Relaxed point defects in Sc4Se5S (C2/m)

Each is one defect in a periodic cell, named by the atoms that it adds and removes. Nearby atoms may have rearranged, and its site needn't be the most stable one. Unless it was free, the lattice is the bulk crystal's, which may come from another functional.

One S vacancy (S4Sc20Se25, charge +2), loosely relaxed in r2SCAN:
49
Lattice="8.3066 -5.7251 -0.0282 -1.854 -7.6335 7.5124 -6.4527 -5.7251 -7.4842" pbc="T T T"
Se -1.045 -9.585 -6.202
Sc 1.471 -9.438 -5.8
Se 3.912 -9.647 -4.856
Se -4.398 -7.56 -4.81
Sc -2.003 -11.434 -4.659
Sc -1.689 -7.644 -4.55
S 0.911 -15.246 -3.76
S 0.942 -7.648 -3.763
Sc 3.607 -7.655 -3
Sc -4.767 -9.528 -2.94
Sc -4.454 -5.736 -2.831
Se -2.059 -13.25 -2.666
Se -2.059 -9.608 -2.679
Se -1.932 -5.74 -2.601
Sc 0.639 -5.74 -1.857
Sc 0.383 -13.455 -1.72
Sc 0.352 -9.369 -1.661
Se 2.875 -9.603 -1.35
Se 2.899 -13.311 -1.317
Se 3.112 -5.742 -1.261
Se -5.299 -11.439 -1.235
Se 0.015 -3.872 -0.074
Se -0.008 -15.263 -0.006
Se -8.265 -13.372 0.029
Se -0.046 -11.43 -0.008
Se -0.014 -7.574 0.066
Se 5.192 -11.428 1.225
Se -3.015 -13.364 1.26
Se -3.022 -9.522 1.26
Se 5.425 -7.567 1.31
Sc -0.358 -2.079 1.653
Sc -0.642 -5.705 1.848
Sc -0.52 -13.295 1.869
Sc -0.515 -9.549 1.872
Se 2.049 -13.382 2.593
Se 2.067 -9.515 2.594
Se 1.926 -5.707 2.592
Sc 4.664 -13.364 2.965
Sc -3.576 -11.43 2.96
Sc 4.698 -9.514 2.961
S -0.906 -11.453 3.75
S -0.95 -7.623 3.756
Sc 1.785 -11.441 4.51
Sc 1.719 -7.645 4.547
Se 4.4 -11.423 4.88
Se -3.924 -9.561 4.913
Sc -1.343 -9.527 5.636
Sc -1.339 -5.783 5.639
Se 1.166 -9.558 6.242

One Se vacancy (S5Sc20Se24, charge +2), relaxed in r2SCAN:
49
Lattice="8.3066 -5.7251 -0.0282 -1.854 -7.6335 7.5124 -6.4527 -5.7251 -7.4842" pbc="T T T"
Se -1.188 -9.518 -6.24
Sc 1.339 -9.535 -5.67
Se 3.944 -9.515 -4.943
Se -4.359 -7.661 -4.919
Sc -1.754 -11.514 -4.55
Sc -1.815 -7.893 -4.363
S 0.934 -11.455 -3.777
S 0.903 -7.61 -3.818
Sc -4.771 -9.57 -2.969
Sc 3.556 -7.647 -2.97
Sc -4.708 -5.744 -3.016
Se -2.011 -5.723 -2.861
Se -2.076 -13.37 -2.617
Se -2.097 -9.64 -2.535
Sc 0.504 -13.368 -1.864
Sc -7.792 -11.443 -1.786
Sc 0.518 -9.578 -1.803
Sc 0.508 -5.725 -1.837
Se 3.011 -13.348 -1.298
Se 3.016 -9.572 -1.288
Se 3.012 -5.715 -1.301
Se -5.288 -11.46 -1.224
Se -0.152 -15.214 0.009
Se -8.284 -13.346 0.045
Se -0.126 -11.5 0.004
Se -0.031 -7.645 -0.042
Se -0.028 -3.82 -0.041
Se 5.293 -7.648 1.214
Se -3.007 -5.719 1.242
Se -3.033 -9.541 1.289
Sc -0.494 -9.55 1.838
Sc 7.798 -7.636 1.786
Sc -0.483 -5.723 1.794
Sc -0.162 -13.355 1.87
Se 2.176 -13.35 2.603
Se 2.065 -9.547 2.578
Se 2.063 -5.736 2.58
Sc 4.709 -9.544 2.941
Sc -3.482 -7.556 3.012
Sc -3.659 -11.189 3.142
S -0.958 -11.477 3.68
S -0.918 -7.627 3.763
S -0.925 -3.822 3.751
Sc 1.768 -11.411 4.53
Sc 1.746 -7.628 4.497
Se 4.395 -11.423 4.896
Se -3.942 -9.451 4.983
Sc -1.313 -9.518 5.721
Se 1.188 -9.534 6.25

One Sc vacancy (S5Sc19Se25, charge -3), relaxed in r2SCAN:
49
Lattice="8.3066 -5.7251 -0.0282 -1.854 -7.6335 7.5124 -6.4527 -5.7251 -7.4842" pbc="T T T"
Se 1.852 -11.444 -7.498
Se -1.161 -9.539 -6.223
Sc 1.365 -9.407 -5.685
Se 3.923 -9.541 -4.928
Se -4.383 -7.634 -4.887
Sc -1.675 -7.544 -4.551
Sc -1.714 -11.423 -4.485
S 0.931 -11.462 -3.761
S 0.899 -7.707 -3.655
Sc 3.581 -7.602 -3.072
Sc 3.572 -11.439 -3.017
Sc -4.703 -9.537 -2.991
Se -2.071 -13.363 -2.599
Se -2.093 -9.526 -2.608
Se -2.086 -5.72 -2.564
Sc 0.511 -5.742 -1.921
Sc -7.808 -11.443 -1.789
Sc 0.521 -9.545 -1.82
Sc 0.468 -13.346 -1.672
Se 3.034 -13.362 -1.295
Se -5.264 -11.459 -1.288
Se 3.069 -9.534 -1.303
Se 3.009 -5.719 -1.3
Se 0.01 -15.319 -0.057
Se 0.001 -11.4 -0.039
Se 0.011 -7.632 0.016
Se 0.012 -3.822 0.017
Se -3.083 -13.351 1.303
Se -3.013 -9.54 1.293
Se 5.289 -7.623 1.277
Se -3.014 -5.728 1.301
Sc -0.506 -9.668 1.815
Sc 7.821 -7.624 1.811
Sc -0.497 -5.751 1.818
Se 2.086 -13.362 2.58
Se 2.09 -9.541 2.566
Se 2.096 -5.732 2.585
Sc 4.646 -13.378 2.997
Sc -3.535 -11.522 2.963
Sc 4.729 -9.547 2.988
S -0.924 -3.825 3.733
S -0.905 -7.626 3.76
S -0.95 -11.364 3.865
Sc 1.713 -11.49 4.435
Sc 1.734 -7.653 4.502
Se 4.371 -11.444 4.888
Se -3.938 -9.55 4.93
Sc -1.349 -9.548 5.672
Se 1.189 -9.556 6.206

One interstitial Sc atom (S5Sc21Se25, charge +3), relaxed in r2SCAN:
51
Lattice="8.3066 -5.7251 -0.0282 -1.854 -7.6335 7.5124 -6.4527 -5.7251 -7.4842" pbc="T T T"
Se -1.185 -9.541 -6.257
Sc 1.264 -9.58 -5.66
Se 3.965 -9.506 -4.982
Se -4.389 -7.598 -4.883
Sc -1.76 -11.455 -4.527
Sc -1.745 -7.646 -4.507
S 0.927 -15.264 -3.753
S 0.946 -11.448 -3.757
S 0.94 -7.634 -3.765
Sc -4.681 -9.542 -3.08
Sc 3.607 -7.632 -2.959
Sc -4.68 -5.709 -2.978
Se -2.091 -13.368 -2.582
Se -2.083 -9.548 -2.597
Se -2.081 -5.742 -2.566
Sc 0.415 -13.303 -1.906
Sc 0.499 -9.531 -1.84
Sc 0.52 -5.74 -1.805
Se 3.002 -13.376 -1.264
Se 3.033 -9.561 -1.303
Se 3.04 -5.712 -1.3
Se -5.301 -11.422 -1.242
Se 0.028 -15.259 -0.007
Se -8.288 -13.347 0.035
Se -0.014 -11.446 -0.006
Se -0.012 -7.646 0
Se 0.026 -3.822 0
Sc -5.593 -9.541 0.619
Se 5.272 -7.624 1.232
Se -3.035 -13.351 1.278
Se -3.048 -9.53 1.293
Se -3.028 -5.741 1.287
Sc -0.413 -9.544 1.808
Sc 7.775 -7.651 1.78
Sc -0.514 -5.71 1.812
Sc -0.575 -13.322 1.866
Se 2.111 -13.399 2.533
Se 2.081 -9.549 2.583
Se 2.059 -5.766 2.614
Sc 4.743 -9.529 2.94
Sc 4.77 -13.297 3.064
Sc -3.531 -11.496 3.094
S -0.91 -11.44 3.737
S -0.914 -7.635 3.76
Sc 1.726 -11.418 4.531
Sc 1.752 -7.692 4.502
Se 4.352 -11.408 4.919
Se -3.908 -9.545 4.931
Sc 6.871 -11.501 5.606
Sc -1.355 -9.538 5.71
Se 1.182 -9.548 6.246

S in place of one Sc atom (S6Sc19Se25, charge +1), loosely relaxed in r2SCAN:
50
Lattice="8.3066 -5.7251 -0.0282 -1.854 -7.6335 7.5124 -6.4527 -5.7251 -7.4842" pbc="T T T"
Se 1.843 -11.443 -7.482
Se -1.1 -9.529 -6.236
Sc 1.376 -9.615 -5.543
Se -4.351 -7.648 -4.909
Se 3.962 -9.572 -4.775
Sc -1.759 -11.467 -4.55
Sc -1.704 -7.682 -4.498
S 0.927 -11.491 -3.761
S 0.93 -7.683 -3.696
Sc 3.591 -7.424 -3.177
Sc -4.804 -9.571 -3.025
Sc -4.705 -5.843 -2.967
Se -2.049 -13.309 -2.568
Se -2.155 -9.59 -2.588
Se -2.052 -5.742 -2.645
Sc 0.31 -9.365 -1.936
Sc 0.527 -5.698 -1.881
Sc 0.462 -13.324 -1.692
Se -5.243 -7.722 -1.271
Se 3.031 -5.769 -1.271
Se -5.433 -11.364 -1.165
Se 2.746 -9.893 -0.938
Se 0.889 -11.141 -0.064
Se -0.038 -7.583 0.009
Se -0.012 -3.818 0.006
Se 0.381 -15.327 0.137
S -0.865 -13.489 0.809
Se -3.072 -13.467 1.002
Se 5.25 -7.648 1.239
Se -2.914 -9.599 1.27
Se -3.041 -5.709 1.308
Sc 7.765 -7.634 1.791
Sc -0.516 -5.702 1.803
Sc -0.438 -9.497 1.945
Se 2.12 -13.268 2.597
Se 2.052 -5.773 2.632
Se 2.087 -9.465 2.713
Sc 4.693 -13.352 2.975
Sc 4.729 -9.529 3.004
Sc -3.496 -11.403 3.059
S 7.349 -9.519 3.722
S -0.92 -7.616 3.776
S -0.941 -11.343 3.851
Sc 1.699 -11.434 4.532
Sc 1.74 -7.605 4.638
Se 4.354 -11.416 4.936
Se -3.976 -9.554 4.931
Sc 6.849 -11.523 5.56
Sc -1.366 -9.558 5.722
Se 1.15 -9.547 6.289

S in place of one Sc atom (S6Sc19Se25, charge -1), relaxed in r2SCAN:
50
Lattice="8.3066 -5.7251 -0.0282 -1.854 -7.6335 7.5124 -6.4527 -5.7251 -7.4842" pbc="T T T"
Se 1.832 -11.414 -7.496
Se -1.145 -9.567 -6.173
Sc 1.347 -9.217 -5.651
Se 3.97 -9.514 -4.93
Se -4.338 -7.602 -4.9
Sc -1.721 -11.458 -4.445
Sc -1.714 -7.72 -4.389
S 0.96 -11.422 -3.745
S 0.885 -7.734 -3.443
Sc 3.613 -11.392 -3.02
Sc -4.727 -9.505 -3.007
Sc 3.589 -7.578 -2.99
Se -2.043 -5.715 -2.624
Se -2.042 -13.382 -2.526
Se -2.108 -9.581 -2.528
Sc 0.563 -13.171 -1.832
Sc 0.535 -5.73 -1.835
Sc 0.568 -9.532 -1.705
Se 3.124 -9.535 -1.258
Se -5.217 -7.584 -1.283
Se -5.409 -11.344 -1.21
Se 3.039 -5.691 -1.242
Se 0.525 -15.342 -0.177
Se 0.055 -11.406 0.003
Se 0.01 -3.802 0.035
Se -0.002 -7.617 0.076
Se -3.056 -13.587 1.111
S -0.961 -14.283 1.299
Se -3.013 -9.564 1.299
Se 5.281 -7.607 1.286
Se -3.023 -5.719 1.31
Sc -0.471 -9.654 1.827
Sc 7.813 -7.579 1.794
Sc -0.498 -5.702 1.82
Se 2.088 -13.347 2.636
Se 2.09 -9.5 2.634
Se 2.09 -5.74 2.651
Sc 4.645 -13.359 2.986
Sc 4.747 -9.528 2.985
Sc -3.515 -11.39 3.061
S -0.913 -3.8 3.698
S -0.903 -7.653 3.763
S -0.958 -11.378 3.869
Sc 1.688 -11.478 4.467
Sc 1.744 -7.644 4.56
Se 4.347 -11.408 4.927
Se -3.921 -9.546 4.938
Sc -1.454 -5.874 5.531
Sc -1.337 -9.546 5.71
Se 1.185 -9.541 6.247

S in place of one Sc atom (S6Sc19Se25, charge -3), loosely relaxed in r2SCAN:
50
Lattice="8.3066 -5.7251 -0.0282 -1.854 -7.6335 7.5124 -6.4527 -5.7251 -7.4842" pbc="T T T"
Se -1.096 -9.485 -6.22
Sc 1.442 -9.369 -5.669
Se 3.942 -9.507 -4.864
Se -4.377 -7.646 -4.858
Sc -1.599 -7.493 -4.556
Sc -1.661 -11.399 -4.492
S 0.963 -11.47 -3.738
S 0.996 -7.767 -3.55
Sc -4.646 -9.526 -3.006
Sc 3.641 -7.61 -3.007
Sc -4.702 -5.714 -2.965
Se -2.031 -13.349 -2.598
Se -2.03 -9.492 -2.628
Se -2.053 -5.721 -2.551
Sc 0.568 -5.742 -1.914
Sc -7.786 -11.448 -1.826
Sc 0.581 -9.56 -1.778
Sc 0.527 -13.337 -1.698
Se -5.253 -11.437 -1.352
Se 3.136 -9.553 -1.253
Se -5.218 -7.652 -1.258
Se 3.059 -5.705 -1.269
Se 0.098 -15.332 -0.09
Se 0.095 -11.414 -0.03
Se 0.045 -7.635 0.032
Se 0.044 -3.816 0.031
Se -8.271 -13.329 0.056
Se -3.964 -13.344 1.013
Se -2.958 -9.596 1.279
Se 5.324 -7.611 1.278
Se -2.974 -5.741 1.299
Sc -0.446 -9.673 1.824
Sc -0.456 -5.743 1.823
S -1.97 -13.369 1.858
Sc -0.449 -1.892 1.853
Se 2.123 -13.394 2.596
Se 2.141 -9.548 2.561
Se 2.147 -5.72 2.564
Sc -3.435 -11.577 2.956
Sc 4.777 -9.55 2.985
Sc -3.619 -7.682 3.011
S -0.861 -7.634 3.744
S -0.898 -3.823 3.716
S -0.864 -11.302 3.946
Sc 1.755 -11.513 4.426
Sc 1.777 -7.644 4.457
Se 4.405 -11.46 4.875
Se -3.871 -9.59 4.901
Sc -1.31 -9.524 5.715
Se 1.229 -9.562 6.158

Se in place of one Sc atom (S5Sc19Se26, charge +1), loosely relaxed in r2SCAN:
50
Lattice="8.3066 -5.7251 -0.0282 -1.854 -7.6335 7.5124 -6.4527 -5.7251 -7.4842" pbc="T T T"
Se 1.837 -11.445 -7.493
Se -1.101 -9.513 -6.231
Sc 1.385 -9.586 -5.583
Se -4.357 -7.643 -4.916
Se 3.957 -9.561 -4.774
Sc -1.755 -11.462 -4.545
Sc -1.716 -7.669 -4.488
S 0.927 -11.473 -3.779
S 0.926 -7.686 -3.678
Sc 3.586 -7.445 -3.135
Sc -4.795 -9.564 -3.039
Sc -4.707 -5.828 -2.977
Se -2.042 -13.311 -2.555
Se -2.153 -9.589 -2.583
Se -2.06 -5.737 -2.625
Sc 0.317 -9.388 -1.945
Sc 0.525 -5.707 -1.881
Sc 0.497 -13.331 -1.736
Se -5.22 -7.712 -1.28
Se 3.026 -5.764 -1.25
Se -5.448 -11.346 -1.166
Se 2.762 -9.873 -0.961
Se 0.899 -11.162 -0.073
Se -0.036 -7.59 0.007
Se -0.016 -3.822 0.007
Se 0.49 -15.374 0.064
Se -0.846 -13.455 0.923
Se -3.188 -13.426 1.05
Se 5.244 -7.643 1.241
Se -2.919 -9.601 1.275
Se -3.046 -5.711 1.31
Sc 7.763 -7.628 1.781
Sc -0.518 -5.711 1.794
Sc -0.44 -9.504 1.931
Se 2.112 -13.29 2.618
Se 2.05 -5.777 2.635
Se 2.088 -9.473 2.715
Sc 4.689 -13.36 2.973
Sc 4.732 -9.528 3.005
Sc -3.511 -11.408 3.066
S 7.357 -9.518 3.711
S -0.919 -7.629 3.768
S -0.944 -11.346 3.85
Sc 1.69 -11.444 4.539
Sc 1.744 -7.614 4.634
Se 4.346 -11.417 4.935
Se -3.976 -9.549 4.94
Sc -1.467 -5.814 5.559
Sc -1.369 -9.564 5.719
Se 1.15 -9.546 6.286

Se in place of one Sc atom (S5Sc19Se26, charge -1), loosely relaxed in r2SCAN:
50
Lattice="8.3066 -5.7251 -0.0282 -1.854 -7.6335 7.5124 -6.4527 -5.7251 -7.4842" pbc="T T T"
Se -6.45 -5.753 -7.445
Se -1.115 -9.514 -6.2
Sc 1.395 -9.572 -5.591
Se 3.99 -9.578 -4.896
Se -4.339 -7.628 -4.876
Sc -1.733 -11.443 -4.501
Sc -1.689 -7.671 -4.427
S 0.917 -15.259 -3.746
S 0.928 -11.47 -3.723
S 0.901 -7.691 -3.667
Sc 3.576 -7.589 -3.055
Sc 3.598 -11.457 -2.968
Sc -4.745 -9.533 -2.973
Se -2.077 -13.343 -2.592
Se -2.089 -9.562 -2.56
Se -2.047 -5.728 -2.585
Sc 0.542 -5.709 -1.891
Sc 0.53 -9.471 -1.842
Sc 0.403 -13.336 -1.653
Se 3.004 -13.367 -1.279
Se -5.33 -11.435 -1.267
Se 3.067 -9.523 -1.291
Se 3.034 -5.722 -1.276
Se 0 -7.589 0.022
Se 0.012 -3.82 0.031
Se 0.393 -15.497 0.08
Se 0.375 -11.237 0.103
Se -0.996 -13.431 0.781
Se -3.33 -13.38 1.093
Se -2.988 -9.573 1.308
Se 5.294 -7.624 1.274
Se -3.023 -5.714 1.299
Sc 7.816 -7.642 1.819
Sc -0.497 -5.711 1.81
Sc -0.473 -9.526 1.877
Se 2.102 -13.356 2.612
Se 2.097 -9.502 2.622
Se 2.082 -5.723 2.614
Sc 4.651 -13.357 2.987
Sc 4.733 -9.542 2.983
Sc -3.529 -11.402 3.094
S -0.916 -7.641 3.779
S -0.956 -11.366 3.859
Sc 1.7 -11.489 4.455
Sc 1.728 -7.641 4.536
Se 4.365 -11.422 4.923
Se -3.939 -9.532 4.953
Sc -1.405 -5.794 5.596
Sc -1.34 -9.559 5.704
Se 1.182 -9.568 6.22

Se in place of one Sc atom (S5Sc19Se26, charge -3), loosely relaxed in r2SCAN:
50
Lattice="8.3066 -5.7251 -0.0282 -1.854 -7.6335 7.5124 -6.4527 -5.7251 -7.4842" pbc="T T T"
Se -1.103 -9.499 -6.217
Sc 1.432 -9.36 -5.669
Se 3.923 -9.492 -4.846
Se -4.397 -7.652 -4.843
Sc -1.666 -11.405 -4.484
Sc -1.627 -7.516 -4.545
S 0.959 -11.468 -3.744
S 0.993 -7.75 -3.558
Sc 3.599 -11.433 -2.984
Sc -4.646 -9.529 -3.001
Sc 3.633 -7.605 -2.991
Se -2.021 -13.35 -2.581
Se -2.029 -9.507 -2.613
Se -2.047 -5.718 -2.562
Sc 0.567 -5.739 -1.917
Sc -7.776 -11.463 -1.833
Sc 0.591 -9.541 -1.792
Sc 0.541 -13.341 -1.699
Se -5.242 -11.448 -1.366
Se -5.207 -7.65 -1.253
Se 3.058 -5.693 -1.264
Se 3.15 -9.551 -1.242
Se 0.155 -15.354 -0.103
Se 0.163 -11.389 -0.034
Se 0.045 -7.633 0.033
Se 0.044 -3.821 0.029
Se -8.267 -13.331 0.062
Se -4.136 -13.338 1.098
Se -2.955 -9.588 1.271
Se 5.322 -7.613 1.288
Se -2.972 -5.735 1.301
Se -1.932 -13.38 1.688
Sc -0.444 -9.668 1.825
Sc -0.455 -5.744 1.82
Sc -0.452 -1.894 1.847
Se 2.122 -13.397 2.6
Se 2.146 -9.553 2.558
Se 2.143 -5.72 2.569
Sc -3.449 -11.552 2.963
Sc 4.78 -9.553 2.996
Sc -3.617 -7.68 3.008
S -0.854 -7.638 3.744
S -0.899 -3.83 3.719
S -0.862 -11.304 3.949
Sc 1.761 -11.511 4.424
Sc 1.789 -7.655 4.452
Se 4.412 -11.465 4.88
Se -3.876 -9.577 4.908
Sc -1.306 -9.524 5.717
Se 1.236 -9.567 6.15

Se in place of one Sc atom (S5Sc19Se26, charge -2, atomic moments summing to 0.7 μB), loosely relaxed in r2SCAN:
50
Lattice="8.3066 -5.7251 -0.0282 -1.854 -7.6335 7.5124 -6.4527 -5.7251 -7.4842" pbc="T T T"
Se -1.089 -9.513 -6.239
Sc 1.438 -9.391 -5.668
Se 3.96 -9.513 -4.838
Se -4.39 -7.656 -4.832
Sc -1.632 -7.581 -4.555
Sc -1.651 -11.417 -4.488
S 0.978 -11.464 -3.741
S 0.995 -7.736 -3.576
Sc 3.607 -11.449 -2.962
Sc -4.648 -9.538 -2.997
Sc 3.63 -7.584 -2.984
Se -2.028 -13.346 -2.575
Se -2.031 -9.518 -2.613
Se -2.024 -5.724 -2.623
Sc 0.568 -5.735 -1.882
Sc -7.785 -11.458 -1.833
Sc 0.579 -9.537 -1.798
Sc 0.545 -13.343 -1.705
Se -5.243 -11.446 -1.346
Se 3.141 -9.548 -1.257
Se 3.07 -5.692 -1.256
Se -5.203 -7.66 -1.242
Se 0.16 -15.341 -0.069
Se 0.18 -11.399 -0.028
Se 0.041 -7.628 0.029
Se 0.04 -3.817 0.03
Se -8.227 -13.335 0.075
Se -4.192 -13.378 1.052
Se -2.958 -9.571 1.268
Se 5.318 -7.621 1.279
Se -2.98 -5.732 1.305
Se -2.005 -13.365 1.601
Sc -0.435 -9.664 1.817
Sc -0.459 -5.745 1.827
Sc -0.462 -1.89 1.852
Se 2.113 -13.396 2.604
Se 2.145 -9.551 2.574
Se 2.152 -5.712 2.566
Sc 4.69 -13.39 2.985
Sc -3.469 -11.476 2.977
Sc 4.787 -9.548 3.002
S -0.868 -7.641 3.746
S -0.896 -3.829 3.73
S -0.863 -11.314 3.938
Sc 1.768 -11.517 4.426
Sc 1.783 -7.638 4.436
Se 4.415 -11.458 4.896
Se -3.871 -9.563 4.929
Sc -1.319 -9.534 5.719
Se 1.257 -9.547 6.173

Sc in place of one S atom (S4Sc21Se25, charge +5), loosely relaxed in r2SCAN:
50
Lattice="8.3066 -5.7251 -0.0282 -1.854 -7.6335 7.5124 -6.4527 -5.7251 -7.4842" pbc="T T T"
Se -6.384 -5.714 -7.423
Se -1.059 -9.592 -6.175
Sc 1.544 -9.468 -5.616
Sc -6.806 -7.639 -5.643
Se -4.255 -7.681 -4.967
Se -4.215 -3.909 -4.879
Sc -1.562 -7.417 -4.724
Sc -1.428 -11.502 -4.044
S 1.071 -7.525 -3.906
Se 1.167 -11.438 -3.683
S -7.241 -9.499 -3.651
Sc 3.811 -7.508 -3.467
Sc -4.53 -5.917 -3.109
Sc -4.689 -9.479 -2.905
Se -2.034 -9.271 -2.857
Se -1.988 -5.724 -2.591
Se -1.866 -13.324 -2.276
Sc 0.428 -5.907 -1.79
Sc 0.754 -13.252 -1.611
Sc -7.633 -11.403 -1.636
Se 3.028 -5.892 -1.649
Se -5.017 -7.535 -1.162
Se -5.096 -11.328 -1.103
Sc -1.39 -9.711 -0.535
Se 0.181 -15.21 0.1
Se 0.173 -3.909 0.058
Se 0.459 -11.303 0.248
Se 0.183 -7.679 0.18
Sc 3.692 -5.622 0.707
Se -2.87 -13.129 1.195
Se 5.283 -7.545 1.39
Se -2.927 -5.617 1.421
Se -2.824 -9.414 1.5
Sc -0.378 -13.264 1.883
Sc -0.44 -5.7 1.937
Sc -0.171 -9.463 2.281
Se 2.317 -13.163 2.493
Se 2.318 -9.393 2.769
Se 2.242 -5.777 2.815
Sc -3.42 -11.426 3.118
Sc 4.883 -13.194 3.188
Sc 4.92 -9.521 3.217
S -0.799 -11.404 3.879
S -0.768 -7.569 3.959
Sc 1.932 -11.33 4.536
Sc 1.92 -7.635 4.849
Se -3.885 -9.522 4.989
Se 4.512 -11.375 5.101
Sc -1.263 -9.559 5.812
Se 1.277 -9.624 6.401

Sc in place of one Se atom (S5Sc21Se24, charge +5), loosely relaxed in r2SCAN:
50
Lattice="8.3066 -5.7251 -0.0282 -1.854 -7.6335 7.5124 -6.4527 -5.7251 -7.4842" pbc="T T T"
Se -1.148 -9.701 -6.352
Sc 1.401 -9.608 -5.793
Se -4.33 -7.68 -4.93
Se -4.348 -3.941 -4.932
Sc -1.688 -7.88 -4.741
Sc -1.79 -11.44 -4.459
S 0.881 -11.498 -3.809
S 0.894 -7.663 -3.753
Sc 3.303 -11.565 -3.166
Sc 3.576 -7.676 -3.198
Sc -4.756 -9.584 -2.971
Se -2.066 -13.36 -2.598
Se -2.086 -9.481 -2.641
Sc 0.493 -13.419 -1.812
Sc -7.745 -11.485 -1.815
Sc 0.402 -9.539 -1.836
Sc 0.824 -5.805 -1.837
Se 3.067 -9.618 -1.364
Se 3.043 -13.345 -1.334
Se -5.257 -11.486 -1.252
Se 3.206 -5.805 -1.32
Sc 5.511 -9.397 -0.493
Se 0.014 -7.624 -0.073
Se -0.095 -3.886 -0.099
Se -0.019 -0.079 -0.065
Se -0.015 -15.307 -0.018
Se -0.001 -11.464 -0.032
Se -2.964 -9.424 1.132
Se -3.003 -5.702 1.19
Se -3.063 -13.428 1.346
Se 5.292 -7.635 1.265
Sc -0.502 -13.373 1.796
Sc -0.422 -9.562 1.796
Sc -0.375 -1.919 1.823
Sc -0.414 -5.782 1.879
Se 2.099 -13.391 2.505
Se 2.111 -9.556 2.552
Se 2.087 -5.747 2.552
Sc -3.564 -11.305 2.662
Sc -3.616 -7.627 2.937
Sc 4.702 -9.573 3.091
S -0.968 -11.513 3.724
S -0.946 -7.666 3.707
S -0.921 -3.854 3.711
Sc 1.788 -11.463 4.433
Sc 1.749 -7.664 4.511
Se 4.409 -11.54 4.844
Se -3.94 -9.77 4.862
Sc -1.235 -9.548 5.593
Se 1.2 -9.609 6.216
